Relaxed point defects in CdAsP (C2)

Each is one defect in a periodic cell, named by the atoms that it adds and removes. Nearby atoms may have rearranged, and its site needn't be the most stable one. Unless it was free, the lattice is the bulk crystal's, which may come from another functional.

One Cd vacancy (As16Cd15P16, charge -2), loosely relaxed in r2SCAN+rVV10:
47
Lattice="0.0733 0 11.0714 0 -11.0815 0 9.1177 -5.5407 -5.5064" pbc="T T T"
As 8.508 -9.22 -4.437
Cd 8.006 -13.569 -2.777
Cd 5.721 -7.948 -2.798
As 7.449 -9.258 -1.057
As 5.178 -3.721 -1.07
As 2.859 -9.268 -1.046
P 1.711 -1.599 -0.967
P 6.333 -12.78 -0.942
P 4.031 -7.247 -0.946
P 8.608 -7.242 -0.933
Cd 4.587 -11.05 0.037
Cd 2.291 -5.498 0.019
Cd 6.853 -5.529 0.025
P 2.834 -12.758 0.903
P 0.576 -7.249 0.921
P 7.411 -12.788 0.967
As 1.581 -9.359 1.037
P 5.115 -7.254 0.962
As 8.569 -14.811 1.096
As 6.303 -9.264 1.11
As 4.007 -3.704 1.082
Cd 3.361 -8.225 2.687
Cd 1.159 -2.435 2.72
Cd 8.037 -7.974 2.842
Cd 5.821 -13.738 2.868
As 7.602 -14.891 4.499
As 0.621 -9.253 4.455
As 5.188 -9.228 4.485
As 2.892 -3.701 4.456
P 4.069 -12.775 4.588
P 8.602 -12.784 4.612
P 1.783 -7.239 4.573
P 6.357 -7.208 4.643
Cd 0.036 -5.521 5.54
Cd 4.599 -5.505 5.538
Cd 2.325 -11.062 5.552
Cd 6.893 -11.035 5.561
P 5.156 -12.789 6.495
P 2.85 -7.238 6.487
P 7.48 -7.158 6.511
P 0.576 -1.704 6.478
As 6.338 -14.813 6.594
As 4.01 -9.265 6.629
As 1.74 -3.724 6.62
Cd 1.186 -8.043 8.33
Cd 3.478 -2.404 8.359
As 0.689 -3.658 10.002

One As vacancy (As15Cd16P16, charge +1), relaxed in r2SCAN+rVV10:
47
Lattice="0.0733 0 11.0714 0 -11.0815 0 9.1177 -5.5407 -5.5064" pbc="T T T"
As 8.455 -9.314 -4.411
Cd 5.529 -7.541 -2.891
Cd 8.011 -13.575 -2.766
As 2.906 -9.24 -1.087
P 6.352 -12.748 -0.958
As 5.154 -3.661 -1.046
P 4.016 -7.205 -0.903
P 1.745 -1.678 -0.865
P 8.226 -7.64 -0.715
Cd 4.682 -10.976 -0.123
Cd 0.006 -11.046 0.012
Cd 6.885 -5.453 -0.041
Cd 2.287 -5.486 0.06
As 6.694 -9.012 0.627
P 0.565 -7.24 0.934
P 5.213 -7.238 0.932
P 7.402 -12.787 0.959
P 2.828 -12.732 1.046
As 8.591 -14.802 1.066
As 1.721 -9.264 1.059
As 3.986 -3.682 1.116
Cd 3.532 -8.111 2.724
Cd 5.746 -13.604 2.805
Cd 8.032 -8.022 2.851
Cd 1.022 -2.741 2.861
As 0.643 -9.243 4.42
As 7.494 -14.819 4.484
As 5.198 -9.294 4.476
P 1.81 -7.222 4.516
As 2.893 -3.722 4.495
P 4.061 -12.794 4.599
P 8.653 -12.801 4.604
P 6.33 -7.265 4.607
Cd 2.286 -11.086 5.484
Cd 6.881 -11.107 5.51
Cd 4.598 -5.517 5.537
Cd 0.205 -5.654 6.014
P 2.875 -7.283 6.442
P 0.496 -1.698 6.445
P 5.15 -12.795 6.501
P 7.453 -7.253 6.498
As 6.306 -14.819 6.635
As 4.019 -9.316 6.63
As 1.758 -3.644 6.653
Cd 1.214 -8.058 8.304
Cd 3.486 -2.392 8.363
As 0.667 -3.704 10.049

One As vacancy (As15Cd16P16, charge -1), relaxed in r2SCAN+rVV10:
47
Lattice="0.0733 0 11.0714 0 -11.0815 0 9.1177 -5.5407 -5.5064" pbc="T T T"
As 8.541 -9.332 -4.353
Cd 5.615 -7.595 -2.844
Cd 8.041 -13.592 -2.741
As 2.893 -9.279 -1.117
P 6.33 -12.807 -0.967
As 5.215 -3.773 -1.048
P 8.588 -7.533 -0.938
P 1.745 -1.776 -0.944
P 4.106 -7.32 -0.845
Cd 4.593 -11.076 -0.058
Cd 7 -5.631 -0.113
Cd 0.046 -11.065 0.004
Cd 8.349 -10.13 0.101
Cd 2.335 -5.559 0.051
P 7.463 -12.75 0.905
P 0.574 -7.281 0.921
P 2.879 -1.76 0.93
P 5.263 -7.359 1.025
As 8.592 -14.787 1.052
As 1.759 -9.289 1.062
As 4.043 -3.78 1.107
As 6.128 -9.491 1.439
Cd 5.793 -13.503 2.751
Cd 8.072 -8.022 2.8
Cd 3.464 -7.883 2.807
Cd 1.197 -2.379 2.783
As 0.709 -9.225 4.429
As 7.514 -14.83 4.459
As 5.155 -9.292 4.513
P 1.738 -7.136 4.542
As 2.919 -3.751 4.458
P 4.085 -12.82 4.612
P 8.645 -12.8 4.602
P 6.371 -7.298 4.621
Cd 4.64 -5.523 5.493
Cd 6.881 -11.064 5.557
Cd 2.359 -11.046 5.575
P 2.848 -7.191 6.433
P 0.602 -1.709 6.431
P 5.183 -12.832 6.512
P 7.501 -7.286 6.504
As 6.359 -14.849 6.624
As 1.704 -3.77 6.597
As 4.016 -9.219 6.69
Cd 1.187 -7.929 8.248
Cd 3.49 -2.631 8.3
As 0.65 -3.791 10.042

One As vacancy (As15Cd16P16, charge -3), relaxed in r2SCAN+rVV10:
47
Lattice="0.0733 0 11.0714 0 -11.0815 0 9.1177 -5.5407 -5.5064" pbc="T T T"
As 8.593 -9.289 -4.396
Cd 8.041 -13.51 -2.68
Cd 5.779 -8.541 -2.737
As 2.846 -9.251 -1.056
As 5.211 -3.818 -1.024
P 1.828 -1.739 -0.958
P 6.335 -12.859 -0.885
Cd 7.491 -9.454 -0.895
P 4.123 -7.316 -0.922
P 8.791 -7.234 -0.884
Cd 4.644 -11.037 -0.148
Cd 2.362 -5.593 -0.011
Cd 6.958 -5.632 0.004
Cd 0.045 -0.037 0.053
P 2.915 -12.819 0.94
P 7.46 -12.74 0.979
P 5.216 -7.394 1.015
P 0.573 -7.263 0.96
As 8.572 -14.786 1.11
As 1.726 -9.289 1.118
As 4.025 -3.793 1.118
As 6.227 -9.5 1.417
Cd 5.785 -13.524 2.761
Cd 8.091 -8.109 2.779
Cd 3.454 -7.859 2.84
Cd 1.251 -2.465 2.792
As 7.528 -14.826 4.494
As 5.191 -9.26 4.491
As 0.691 -9.206 4.482
As 2.953 -3.755 4.511
P 4.115 -12.815 4.628
P 8.644 -12.79 4.635
P 6.415 -7.268 4.621
P 1.715 -7.109 4.568
Cd 2.358 -11.058 5.576
Cd 6.896 -11.037 5.623
Cd 4.679 -5.538 5.579
P 5.205 -12.81 6.533
P 2.841 -7.171 6.451
P 0.711 -1.701 6.538
As 3.964 -9.211 6.619
P 7.473 -7.278 6.55
As 1.69 -3.823 6.608
As 6.385 -14.825 6.661
Cd 1.181 -7.933 8.272
Cd 3.485 -2.741 8.262
As 0.717 -3.736 10.018

One As vacancy (As15Cd16P16, charge -5), relaxed in r2SCAN+rVV10:
47
Lattice="0.0733 0 11.0714 0 -11.0815 0 9.1177 -5.5407 -5.5064" pbc="T T T"
As 8.585 -9.255 -4.49
Cd 5.884 -8.528 -2.567
Cd 8.641 -11.823 -2.156
As 5.192 -3.827 -1.085
P 6.384 -12.904 -0.955
As 2.819 -9.27 -1.011
P 8.702 -7.211 -0.952
P 1.816 -1.743 -1.001
Cd 7.794 -9.616 -0.882
P 4.056 -7.306 -0.918
Cd 4.703 -11.083 -0.208
Cd 6.902 -5.628 -0.023
Cd 0.011 -0.054 0
Cd 2.265 -5.651 0.069
P 2.9 -12.821 0.906
P 7.41 -12.819 0.977
P 5.172 -7.383 0.992
P 0.466 -7.297 1.012
As 8.565 -14.854 1.097
As 3.982 -3.809 1.061
As 1.652 -9.309 1.167
As 6.242 -9.462 1.298
Cd 5.734 -13.569 2.75
Cd 8.059 -8.1 2.739
Cd 3.473 -7.958 2.815
Cd 1.21 -2.482 2.771
As 0.651 -9.323 4.438
As 7.475 -14.843 4.501
As 5.199 -9.314 4.496
As 2.925 -3.81 4.455
P 4.086 -12.877 4.638
P 1.783 -7.3 4.592
P 6.361 -7.281 4.56
P 8.614 -12.814 4.65
Cd 2.357 -11.048 5.592
Cd 6.881 -11.081 5.676
Cd 4.68 -5.517 5.706
P 5.201 -12.883 6.536
P 2.883 -7.259 6.486
P 7.428 -7.273 6.487
As 1.597 -3.893 6.516
P 0.669 -1.737 6.459
As 6.421 -14.858 6.718
As 4.054 -9.277 6.677
Cd 3.42 -2.81 8.194
Cd 1.164 -8.033 8.287
As 0.711 -3.75 9.939

One As vacancy (As15Cd16P16, charge -2, atomic moments summing to 0.4 μB), relaxed in r2SCAN+rVV10:
47
Lattice="0.0733 0 11.0714 0 -11.0815 0 9.1177 -5.5407 -5.5064" pbc="T T T"
As 8.56 -9.346 -4.362
Cd 5.731 -8.066 -2.76
Cd 8.05 -13.547 -2.682
As 2.874 -9.281 -1.062
P 8.792 -7.131 -0.95
As 5.209 -3.789 -1.043
P 6.343 -12.83 -0.894
Cd 7.503 -9.353 -0.91
P 4.114 -7.327 -0.875
P 1.785 -1.784 -0.939
Cd 4.585 -11.101 -0.076
Cd 0.06 -11.103 0.021
Cd 2.353 -5.582 0.045
Cd 6.945 -5.581 0.034
P 7.461 -12.726 0.978
P 5.234 -7.397 1.029
P 0.585 -7.287 0.954
P 2.878 -1.765 0.953
As 8.584 -14.769 1.111
As 1.749 -9.308 1.115
As 4.038 -3.792 1.105
As 6.211 -9.511 1.364
Cd 5.791 -13.514 2.761
Cd 8.089 -8.132 2.768
Cd 1.245 -2.561 2.798
Cd 3.463 -7.893 2.853
As 7.532 -14.841 4.491
As 5.205 -9.282 4.516
As 0.708 -9.206 4.486
As 2.953 -3.771 4.51
P 4.113 -12.832 4.632
P 8.664 -12.81 4.629
P 6.423 -7.291 4.62
P 1.746 -7.121 4.584
Cd 2.373 -11.059 5.588
Cd 6.891 -11.088 5.572
Cd 4.688 -5.546 5.57
P 5.196 -12.831 6.539
P 7.512 -7.3 6.527
P 2.878 -7.193 6.459
P 0.672 -1.709 6.5
As 1.649 -3.836 6.579
As 6.389 -14.84 6.66
As 4.021 -9.236 6.66
Cd 3.444 -2.751 8.246
Cd 1.207 -7.935 8.27
As 0.684 -3.789 10.034

One As vacancy (As15Cd16P16, charge -4, atomic moments summing to 0.4 μB), relaxed in r2SCAN+rVV10:
47
Lattice="0.0733 0 11.0714 0 -11.0815 0 9.1177 -5.5407 -5.5064" pbc="T T T"
As 8.603 -9.318 -4.478
Cd 5.845 -8.297 -2.645
Cd 8.578 -11.888 -2.202
As 5.18 -3.822 -1.077
P 6.352 -12.892 -0.958
As 2.847 -9.296 -1.013
P 8.69 -7.195 -0.973
P 1.79 -1.755 -0.999
Cd 7.772 -9.619 -0.921
P 4.093 -7.334 -0.899
Cd 4.644 -11.133 -0.123
Cd 2.301 -5.632 0.031
Cd 6.909 -5.6 -0.016
Cd 0.029 -0.036 0.009
P 2.87 -1.779 0.909
P 7.393 -12.802 0.967
P 5.204 -7.392 1.006
P 0.526 -7.281 0.988
As 8.566 -14.825 1.088
As 3.991 -3.827 1.079
As 1.681 -9.304 1.162
As 6.24 -9.478 1.273
Cd 8.046 -8.122 2.742
Cd 5.747 -13.567 2.759
Cd 3.49 -7.96 2.826
Cd 1.217 -2.507 2.786
As 0.649 -9.29 4.427
As 7.481 -14.855 4.52
As 5.199 -9.318 4.523
As 2.928 -3.804 4.478
P 4.088 -12.869 4.634
P 8.627 -12.83 4.646
P 1.788 -7.271 4.59
P 6.373 -7.297 4.605
Cd 2.337 -11.053 5.544
Cd 6.881 -11.106 5.64
Cd 4.685 -5.516 5.715
P 0.64 -1.737 6.448
P 5.194 -12.885 6.538
P 2.879 -7.25 6.497
P 7.481 -7.309 6.504
As 1.596 -3.877 6.536
As 6.42 -14.857 6.734
As 4.039 -9.282 6.69
Cd 3.416 -2.787 8.203
Cd 1.168 -8.033 8.286
As 0.706 -3.772 9.937

One P vacancy (As16Cd16P15, charge +1), relaxed in r2SCAN+rVV10:
47
Lattice="0.0733 0 11.0714 0 -11.0815 0 9.1177 -5.5407 -5.5064" pbc="T T T"
As 8.586 -9.274 -4.388
Cd 5.726 -8.067 -2.777
Cd 7.813 -14.145 -2.595
P 6.295 -12.705 -0.951
As 2.798 -9.249 -1.046
As 7.448 -9.246 -1.04
P 4.048 -7.293 -0.981
As 5.163 -3.673 -1.018
P 8.594 -7.227 -0.906
P 1.76 -1.679 -0.918
Cd 2.48 -5.356 -0.584
Cd 0.012 -11.072 0.029
Cd 9.138 -11.039 0.046
Cd 4.51 -11.015 0.079
Cd 6.857 -5.506 0.059
As 1.285 -8.759 0.827
P 7.394 -12.751 0.95
P 5.104 -7.227 0.936
P 2.849 -12.792 0.987
As 8.549 -14.774 1.114
As 6.253 -9.252 1.102
As 3.977 -3.75 1.138
Cd 3.363 -7.892 2.702
Cd 5.755 -13.532 2.802
Cd 7.997 -7.985 2.767
Cd 1.179 -2.429 2.812
As 5.216 -9.331 4.446
As 7.572 -14.748 4.45
As 0.668 -9.259 4.495
As 2.914 -3.702 4.484
P 4.068 -12.765 4.606
P 6.344 -7.297 4.59
P 1.752 -7.213 4.57
P 8.998 -12.98 4.995
Cd 4.597 -5.559 5.462
Cd 2.339 -11.086 5.65
Cd 7.034 -11.151 5.773
As 6.287 -14.851 6.525
P 5.184 -12.807 6.492
P 2.879 -7.256 6.451
P 7.458 -7.274 6.49
P 0.58 -1.706 6.498
As 4.041 -9.284 6.603
As 1.742 -3.731 6.636
Cd 1.183 -7.957 8.274
Cd 3.502 -2.457 8.317
As 0.633 -3.675 10.005

One P vacancy (As16Cd16P15, charge -1), relaxed in r2SCAN+rVV10:
47
Lattice="0.0733 0 11.0714 0 -11.0815 0 9.1177 -5.5407 -5.5064" pbc="T T T"
Cd 9.089 -16.59 -5.49
As 8.511 -9.31 -4.358
Cd 8.865 -13.723 -3.818
Cd 5.666 -8.072 -2.712
As 5.228 -3.672 -1.118
P 6.404 -12.742 -1.035
As 7.433 -9.228 -1.009
As 2.759 -9.328 -0.929
P 3.971 -7.34 -0.874
P 8.607 -7.223 -0.89
P 1.726 -1.721 -0.894
Cd 2.411 -5.398 -0.526
Cd 4.604 -11.117 -0.154
Cd 6.861 -5.48 0
Cd 9.095 -11.054 0.074
P 7.324 -12.747 0.955
P 5.09 -7.207 0.998
As 4.006 -3.801 1.036
P 2.892 -1.761 0.973
As 8.529 -14.755 1.133
As 6.217 -9.249 1.122
As 1.915 -9.67 1.359
Cd 5.673 -13.532 2.781
Cd 3.399 -7.961 2.814
Cd 7.954 -7.998 2.792
Cd 1.188 -2.471 2.785
As 7.475 -14.746 4.471
As 0.539 -9.189 4.466
As 5.151 -9.211 4.536
As 2.888 -3.728 4.518
P 4.028 -12.784 4.646
P 1.738 -7.21 4.65
P 6.338 -7.22 4.68
P 8.615 -12.721 4.791
Cd 2.251 -10.996 5.481
Cd 6.852 -11.047 5.515
Cd 4.6 -5.483 5.696
P 5.145 -12.766 6.531
P 0.569 -1.677 6.527
P 7.453 -7.259 6.57
P 2.822 -7.23 6.562
As 6.348 -14.77 6.664
As 3.966 -9.264 6.685
As 1.693 -3.72 6.66
Cd 3.466 -2.444 8.332
Cd 1.105 -7.928 8.424
As 0.582 -3.7 10.035

One P vacancy (As16Cd16P15, charge -3), relaxed in r2SCAN+rVV10:
47
Lattice="0.0733 0 11.0714 0 -11.0815 0 9.1177 -5.5407 -5.5064" pbc="T T T"
Cd 9.064 -16.574 -5.39
As 8.47 -9.302 -4.414
Cd 5.65 -8.042 -2.688
P 6.431 -12.763 -1.058
As 5.236 -3.685 -1.13
As 7.432 -9.256 -1.004
As 2.8 -9.297 -0.909
P 8.619 -7.252 -0.899
P 3.967 -7.241 -0.88
P 1.702 -1.732 -0.912
Cd 4.619 -11.13 -0.188
Cd 9.1 -11.095 0.032
Cd 6.881 -5.499 -0.009
Cd 2.25 -5.497 0.451
P 2.873 -12.804 0.95
P 7.344 -12.789 0.938
P 5.146 -7.233 0.96
As 4.08 -3.706 1.031
As 8.553 -14.8 1.114
As 6.23 -9.288 1.138
Cd 0.494 -7.443 1.168
As 1.853 -9.685 1.374
Cd 3.18 -7.54 2.623
Cd 5.708 -13.53 2.804
Cd 1.174 -2.561 2.755
Cd 7.999 -8.116 2.863
As 0.554 -9.222 4.44
As 7.363 -14.871 4.474
As 5.069 -9.217 4.472
As 2.881 -3.763 4.494
P 4.008 -12.814 4.643
P 8.397 -12.793 4.558
P 6.269 -7.236 4.635
P 1.748 -7.261 4.724
Cd 2.253 -11.01 5.463
Cd 6.771 -11.032 5.486
Cd 4.594 -5.489 5.798
P 5.121 -12.816 6.533
P 7.395 -7.27 6.514
P 0.567 -1.706 6.523
P 2.842 -7.279 6.621
As 1.688 -3.75 6.641
As 6.334 -14.801 6.705
As 3.997 -9.307 6.688
Cd 3.446 -2.495 8.342
Cd 1.111 -8.003 8.441
As 0.664 -3.786 10.045

One P vacancy (As16Cd16P15, charge -2, atomic moments summing to 0.4 μB), relaxed in r2SCAN+rVV10:
47
Lattice="0.0733 0 11.0714 0 -11.0815 0 9.1177 -5.5407 -5.5064" pbc="T T T"
Cd 9.062 -16.56 -5.389
As 8.498 -9.303 -4.372
Cd 5.645 -8.073 -2.696
P 6.399 -12.769 -1.061
As 5.194 -3.682 -1.105
As 7.428 -9.254 -1.011
As 2.78 -9.319 -0.925
P 3.966 -7.301 -0.856
P 8.589 -7.239 -0.897
P 1.687 -1.716 -0.892
Cd 4.612 -11.141 -0.152
Cd 9.095 -11.094 0.048
Cd 2.314 -5.471 0.027
Cd 6.848 -5.493 -0.007
P 7.329 -12.791 0.922
P 5.122 -7.238 0.997
P 2.855 -1.728 0.971
As 8.537 -14.802 1.099
As 6.229 -9.287 1.129
Cd 0.502 -7.396 1.079
As 4.029 -3.732 1.069
As 1.857 -9.61 1.361
Cd 5.704 -13.512 2.807
Cd 7.971 -8.052 2.831
Cd 3.409 -7.892 2.816
Cd 1.178 -2.505 2.797
As 0.54 -9.228 4.425
As 7.389 -14.839 4.493
P 8.379 -12.73 4.47
As 5.15 -9.237 4.535
As 2.875 -3.753 4.513
P 4.007 -12.807 4.649
P 1.74 -7.256 4.665
P 6.306 -7.227 4.668
Cd 2.24 -11.007 5.449
Cd 6.807 -11.064 5.66
Cd 4.603 -5.47 5.794
P 5.11 -12.82 6.545
P 0.555 -1.705 6.517
P 2.829 -7.267 6.571
P 7.416 -7.265 6.556
As 6.348 -14.786 6.724
As 3.971 -9.298 6.693
As 1.674 -3.75 6.655
Cd 1.109 -8.011 8.391
Cd 3.427 -2.484 8.353
As 0.612 -3.74 10.043

One interstitial Cd atom (As16Cd17P16, charge -2), relaxed in r2SCAN+rVV10:
49
Lattice="0.0733 0 11.0714 0 -11.0815 0 9.1177 -5.5407 -5.5064" pbc="T T T"
As 8.416 -9.355 -4.4
Cd 7.933 -13.532 -2.665
Cd 5.664 -8.016 -2.722
Cd 4.878 -10.964 -1.94
As 7.453 -9.276 -1.013
As 5.174 -3.701 -0.986
As 2.919 -9.242 -0.938
P 8.651 -7.262 -0.885
P 3.99 -7.168 -0.92
P 1.639 -1.793 -0.901
P 6.435 -12.838 -0.709
Cd 6.944 -5.466 -0.033
Cd 0.029 -11.085 0.058
Cd 2.191 -5.521 0.052
Cd 9.148 -11.083 0.152
P 5.152 -7.078 0.947
P 0.478 -7.264 0.994
P 2.713 -1.814 0.987
As 8.797 -14.985 1.114
P 7.649 -12.969 1.109
As 6.251 -9.117 1.104
As 3.942 -3.798 1.132
As 1.691 -9.252 1.173
Cd 4.802 -11.304 1.61
Cd 5.798 -13.649 2.797
Cd 8.011 -7.997 2.777
Cd 3.482 -7.877 2.763
Cd 1.097 -2.577 2.79
As 0.71 -9.316 4.407
As 5.214 -9.242 4.413
As 7.508 -14.893 4.518
As 2.807 -3.875 4.533
P 4.016 -12.99 4.567
P 8.626 -12.846 4.63
P 1.781 -7.251 4.602
P 6.37 -7.215 4.633
Cd 2.401 -11.136 5.362
Cd 6.821 -11.14 5.467
Cd 4.595 -5.565 5.586
P 5.136 -12.921 6.422
P 2.861 -7.273 6.498
P 0.647 -1.701 6.518
As 4.03 -9.308 6.569
P 7.437 -7.274 6.551
As 1.735 -3.758 6.736
As 6.33 -3.82 6.662
Cd 1.288 -8.169 8.399
Cd 3.529 -2.298 8.403
As 0.53 -3.796 10.01

One interstitial Cd atom (As16Cd17P16, charge +1, atomic moments summing to 0.6 μB), relaxed in r2SCAN+rVV10:
49
Lattice="0.0733 0 11.0714 0 -11.0815 0 9.1177 -5.5407 -5.5064" pbc="T T T"
As 8.57 -9.272 -4.411
Cd 5.71 -8.073 -2.755
Cd 8.023 -13.526 -2.746
As 2.861 -9.252 -1.091
As 7.473 -9.284 -1.067
As 5.168 -3.709 -1.087
P 6.322 -12.774 -0.952
P 4.023 -7.236 -0.979
P 1.727 -1.681 -0.952
P 8.616 -7.265 -0.929
Cd 4.569 -11.046 -0.05
Cd 6.899 -5.513 -0.124
Cd 2.316 -5.499 0.028
P 7.44 -12.759 0.938
P 2.821 -12.717 0.946
P 5.143 -7.313 0.905
P 0.586 -7.221 0.953
As 8.558 -14.796 1.091
As 1.697 -9.272 1.062
As 6.31 -9.323 1.087
As 4 -3.666 1.058
Cd 5.757 -13.249 2.783
Cd 3.456 -8.095 2.76
Cd 8.052 -8.081 2.8
Cd 5.644 -5.288 2.831
Cd 1.192 -2.469 2.775
As 0.626 -9.268 4.446
As 7.518 -14.744 4.492
As 5.19 -9.318 4.483
As 2.935 -3.72 4.469
P 4.062 -12.776 4.624
P 8.681 -12.709 4.617
P 1.8 -7.258 4.572
P 6.368 -7.328 4.648
Cd 0.082 -5.515 5.497
Cd 9.174 -16.59 5.551
Cd 2.293 -11.063 5.563
Cd 6.922 -11.049 5.627
Cd 4.602 -5.522 5.714
P 5.174 -12.774 6.514
P 2.877 -7.274 6.478
P 7.478 -7.256 6.536
P 0.58 -1.721 6.482
As 6.334 -14.792 6.634
As 4.018 -9.302 6.633
As 1.753 -3.735 6.621
Cd 1.189 -8.004 8.296
Cd 3.477 -2.446 8.311
As 0.68 -3.718 10.007

One interstitial As atom (As17Cd16P16, charge +1), relaxed in r2SCAN+rVV10:
49
Lattice="0.0733 0 11.0714 0 -11.0815 0 9.1177 -5.5407 -5.5064" pbc="T T T"
Cd 9.109 -5.575 -5.494
As 8.514 -9.306 -4.46
Cd 5.695 -7.972 -2.783
Cd 7.997 -13.492 -2.743
As 2.902 -9.307 -1.084
As 7.44 -9.248 -1.107
As 5.186 -3.718 -1.078
P 4.009 -7.258 -0.995
P 1.704 -1.742 -0.97
P 6.332 -12.767 -0.906
P 8.593 -7.233 -0.942
Cd 2.25 -5.572 -0.103
Cd 9.152 -10.984 0.016
Cd 6.893 -5.484 -0.028
Cd 4.572 -11.091 0.073
P 0.593 -7.336 0.926
P 5.125 -7.187 0.89
P 2.798 -1.728 0.925
As 8.613 -14.778 1.046
P 7.457 -12.752 0.977
As 6.239 -9.222 1.026
As 3.934 -3.763 1.029
As 1.755 -9.364 1.089
Cd 5.887 -14.11 2.64
Cd 3.276 -7.65 2.601
Cd 7.995 -8.155 2.755
Cd 1.146 -2.411 2.759
As 5.342 -11.307 3.379
As 4.756 -9.043 4.34
As 0.647 -9.217 4.387
As 3.033 -3.555 4.399
P 6.335 -7.29 4.534
As 7.522 -14.814 4.562
P 8.742 -12.85 4.591
P 1.705 -7.157 4.558
P 3.999 -12.55 4.889
Cd 7.025 -11.126 5.482
Cd 4.626 -5.477 5.548
Cd 2.138 -10.968 5.784
P 7.4 -7.303 6.439
P 2.847 -7.175 6.451
As 1.805 -3.667 6.546
P 0.525 -1.719 6.483
As 3.971 -9.238 6.627
As 6.309 -14.802 6.683
P 5.237 -12.723 6.673
Cd 1.249 -8.066 8.279
Cd 3.492 -2.474 8.351
As 0.641 -3.765 9.961

One interstitial As atom (As17Cd16P16, charge +3), relaxed in r2SCAN+rVV10:
49
Lattice="0.0733 0 11.0714 0 -11.0815 0 9.1177 -5.5407 -5.5064" pbc="T T T"
Cd 9.096 -16.542 -5.468
As 8.683 -9.124 -4.454
As 8.444 -11.341 -3.16
Cd 5.64 -8.111 -2.695
Cd 7.796 -14.208 -2.537
As 7.404 -9.177 -0.961
As 5.143 -3.61 -1.018
P 6.274 -12.642 -0.886
As 2.769 -9.202 -0.943
P 4.04 -7.264 -0.866
P 8.564 -7.174 -0.89
P 1.718 -1.642 -0.903
Cd 2.442 -5.403 -0.128
Cd 9.149 -11.009 0.085
Cd 6.822 -5.437 0.107
Cd 4.501 -10.963 0.185
P 0.609 -7.055 0.802
P 2.82 -12.753 0.993
P 7.411 -12.709 0.981
P 5.133 -7.192 1.029
As 8.541 -14.744 1.158
As 1.614 -9.151 1.233
As 6.259 -9.23 1.217
As 4.013 -3.671 1.164
Cd 5.753 -13.429 2.818
Cd 8.023 -7.89 2.825
Cd 3.447 -7.845 2.828
Cd 1.224 -2.288 2.893
As 7.5 -14.743 4.49
P 8.57 -12.678 4.545
As 5.175 -9.23 4.525
As 2.907 -3.708 4.475
P 4.047 -12.751 4.628
As 0.665 -9.227 4.555
P 1.776 -7.2 4.655
P 6.356 -7.231 4.662
Cd 2.321 -11.059 5.63
Cd 6.812 -11.015 5.605
Cd 4.576 -5.514 5.559
P 5.118 -12.769 6.535
P 0.567 -1.663 6.501
As 6.255 -14.787 6.585
P 2.866 -7.205 6.556
P 7.382 -7.22 6.583
As 1.722 -3.686 6.636
As 3.987 -9.251 6.675
Cd 1.185 -7.964 8.337
Cd 3.457 -2.415 8.356
As 0.72 -3.705 9.925

One interstitial As atom (As17Cd16P16, charge +5), relaxed in r2SCAN+rVV10:
49
Lattice="0.0733 0 11.0714 0 -11.0815 0 9.1177 -5.5407 -5.5064" pbc="T T T"
As 8.568 -9.324 -4.36
Cd 5.746 -8.015 -2.847
Cd 7.869 -13.973 -2.682
As 2.922 -9.324 -1.168
As 7.429 -9.208 -1.099
As 5.093 -3.815 -1.072
P 6.225 -12.837 -0.999
P 4.04 -7.295 -1.034
P 1.762 -1.856 -1
P 8.578 -7.214 -0.907
Cd 9.057 -11.056 0.034
Cd 6.847 -5.518 0.002
Cd 4.57 -11.109 0.058
P 0.782 -7.129 0.814
P 7.353 -12.773 0.875
P 5.044 -7.18 0.894
P 2.816 -1.748 0.905
As 8.549 -14.771 0.971
As 1.737 -9.262 0.981
As 6.205 -9.238 1.053
As 3.977 -3.76 1.122
Cd 2.08 -5.304 2.32
Cd 5.743 -13.559 2.734
Cd 3.512 -8.236 2.746
Cd 7.973 -7.95 2.679
Cd 1.163 -2.171 2.792
As 7.66 -14.716 4.332
As 5.295 -9.272 4.42
As 0.715 -9.213 4.361
P 4.056 -12.747 4.539
P 1.785 -7.16 4.5
As 2.931 -3.696 4.487
P 6.421 -7.253 4.559
P 8.464 -12.59 4.77
Cd 4.699 -5.512 5.41
Cd 2.345 -11.046 5.616
Cd 6.718 -10.97 5.933
P 5.118 -12.859 6.444
P 2.909 -7.117 6.381
As 6.392 -14.823 6.463
As 4.026 -9.173 6.521
P 7.537 -7.267 6.46
P 0.596 -1.696 6.464
As 1.671 -3.758 6.585
Cd 1.316 -8.381 8.068
Cd 3.494 -2.638 8.261
As 1.693 -6.142 9.869
As 0.527 -3.791 9.988
Cd 0.134 -11.098 10.972

One interstitial As atom (As17Cd16P16, charge -1), relaxed in r2SCAN+rVV10:
49
Lattice="0.0733 0 11.0714 0 -11.0815 0 9.1177 -5.5407 -5.5064" pbc="T T T"
As 8.459 -9.281 -4.417
Cd 7.956 -13.576 -2.761
Cd 5.633 -7.984 -2.774
As 2.96 -9.31 -1.058
As 7.405 -9.134 -1.085
As 5.167 -3.647 -1.093
P 6.266 -12.677 -1.05
P 3.912 -7.169 -1.026
P 8.628 -7.169 -0.919
P 1.691 -1.713 -0.937
Cd 6.924 -5.381 -0.084
Cd 0.009 -11.062 0.035
Cd 2.155 -5.537 -0.014
P 7.697 -12.629 0.616
Cd 4.669 -11.143 0.592
P 5.065 -6.945 0.84
As 8.605 -14.699 1.048
As 6.176 -8.968 1.018
P 0.594 -7.358 1.011
As 3.917 -3.777 1.027
P 2.761 -1.76 0.954
As 1.809 -9.34 1.116
As 6.723 -11.669 2.403
Cd 3.572 -7.964 2.707
Cd 7.945 -8.067 2.774
Cd 1.127 -2.508 2.786
Cd 5.565 -13.928 2.89
As 0.679 -9.237 4.4
As 7.497 -14.853 4.535
As 5.176 -9.26 4.483
P 1.88 -7.227 4.497
P 6.328 -7.237 4.61
As 2.833 -3.725 4.559
P 3.952 -12.801 4.659
P 8.687 -12.847 4.699
Cd 0.174 -5.382 5.158
Cd 6.892 -11.119 5.506
Cd 2.277 -11.05 5.574
Cd 4.583 -5.524 5.578
P 5.121 -12.804 6.503
P 2.845 -7.232 6.453
P 7.417 -7.236 6.515
P 0.547 -1.671 6.525
As 3.99 -9.264 6.614
As 6.271 -14.838 6.66
As 1.629 -3.732 6.708
Cd 3.449 -2.448 8.327
Cd 1.243 -8.071 8.365
As 0.578 -3.716 10.002
